Relaxed structures: P4/nmm BiOF(001) on P21/c TaON(100)

2 cells of BiOF(001) on 1 of TaON(100), with [1-10] along [010]; the film is strained by −1.9% and −4.6% in the plane and +3.8% along its normal. The learned potential PET-MAD placed the film on the substrate, for up to three pairs of terminations. DFT then relaxed up to 6 Å on each side of the interface, with the rest of the substrate held and the rest of the film rigid, and the same atoms of each slab alone.

The interface (12 Bi, 12 F, 16 N, 28 O and 16 Ta atoms), relaxed in r2SCAN+rVV10:
84
Lattice="5.0313 0 0 0 5.1739 0 0 0 50.4" pbc="T T F"
O 1.169 0.209 6.575
O 1.349 2.797 6.574
Ta 2.158 1.401 7.716
Ta 0.357 3.987 7.72
N 3.767 0.172 8.307
N 3.779 2.757 8.31
N 1.295 0.059 9.061
N 1.22 2.645 9.062
Ta 4.754 1.399 9.676
Ta 2.793 3.986 9.674
O 3.395 2.288 10.802
O 4.152 4.875 10.801
O 0.858 1.373 11.455
O 1.659 3.96 11.453
Ta 2.291 2.242 12.559
Ta 0.225 4.829 12.559
N 3.742 0.995 13.29
N 3.805 3.582 13.29
N 1.29 0.886 13.849
N 1.226 3.473 13.849
Ta 4.807 2.226 14.58
Ta 2.74 4.813 14.58
O 4.168 0.496 15.705
O 3.379 3.083 15.705
O 0.864 2.208 16.323
O 1.652 4.795 16.323
Ta 0.225 0.478 17.447
Ta 2.291 3.065 17.447
N 3.742 1.818 18.178
N 3.805 4.405 18.178
N 1.29 1.709 18.737
N 1.226 4.296 18.737
Ta 2.74 0.463 19.468
Ta 4.807 3.049 19.468
O 4.171 1.318 20.587
O 3.376 3.905 20.587
O 1.644 0.437 21.214
O 0.871 3.023 21.214
Ta 0.244 1.303 22.338
Ta 2.272 3.89 22.338
N 3.801 0.056 23.015
N 3.746 2.643 23.015
N 1.287 2.544 23.662
N 1.229 5.131 23.662
Ta 2.801 1.308 24.33
Ta 4.746 3.895 24.33
O 4.003 2.353 25.478
O 3.544 4.941 25.478
F 1.81 1.423 26.186
F 0.706 4.011 26.186
Bi 4.971 0.963 27.518
Bi 2.576 3.55 27.519
O 1.231 2.287 28.798
O 1.284 4.874 28.798
O 3.758 2.237 28.939
O 3.789 4.824 28.939
Bi 2.494 0.956 30.213
Bi 0.021 3.543 30.213
F 5.01 0.977 31.078
F 2.537 3.565 31.078
F 2.518 0.95 33.055
F 0.002 3.537 33.055
Bi 5.031 0.951 33.918
Bi 2.515 3.538 33.918
O 1.258 2.243 35.262
O 3.774 2.244 35.261
O 1.258 4.831 35.261
O 3.774 4.83 35.262
Bi 2.52 0.952 36.606
Bi 0.005 3.539 36.606
F 0.002 0.95 37.469
F 2.518 3.537 37.469
F 2.506 0.944 39.465
F 5.021 3.531 39.465
Bi 5.019 0.953 40.34
Bi 2.503 3.54 40.34
O 1.25 2.244 41.672
O 3.766 2.244 41.672
O 1.25 4.831 41.672
O 3.765 4.831 41.672
Bi 2.506 0.95 43.014
Bi 5.022 3.537 43.014
F 5.025 0.946 43.824
F 2.509 3.533 43.824

The strained slab of P4/nmm BiOF(001) alone (12 Bi, 12 F and 12 O atoms), relaxed in r2SCAN+rVV10:
36
Lattice="5.0313 0 0 0 5.1739 0 0 0 30.24" pbc="T T F"
F 2.516 0.92 6.589
F 0 3.571 6.59
Bi 5.03 0.943 7.387
Bi 2.514 3.544 7.387
O 1.257 2.244 8.721
O 3.772 2.244 8.72
O 1.257 4.831 8.721
O 3.772 4.831 8.722
Bi 2.515 0.955 10.056
Bi 5.03 3.533 10.055
F 0.002 0.96 10.913
F 2.517 3.527 10.913
F 2.526 0.954 12.912
F 0.01 3.541 12.912
Bi 0.007 0.955 13.775
Bi 2.523 3.541 13.775
O 1.266 2.246 15.119
O 3.782 2.248 15.118
O 1.266 4.835 15.118
O 3.781 4.833 15.119
Bi 2.528 0.956 16.463
Bi 0.012 3.543 16.463
F 0.01 0.954 17.326
F 2.525 3.541 17.326
F 2.513 0.947 19.322
F 5.029 3.534 19.322
Bi 5.027 0.957 20.197
Bi 2.511 3.544 20.197
O 1.258 2.248 21.529
O 3.773 2.248 21.529
O 1.258 4.835 21.529
O 3.773 4.835 21.529
Bi 2.514 0.954 22.871
Bi 5.03 3.541 22.871
F 0.001 0.95 23.68
F 2.517 3.537 23.68
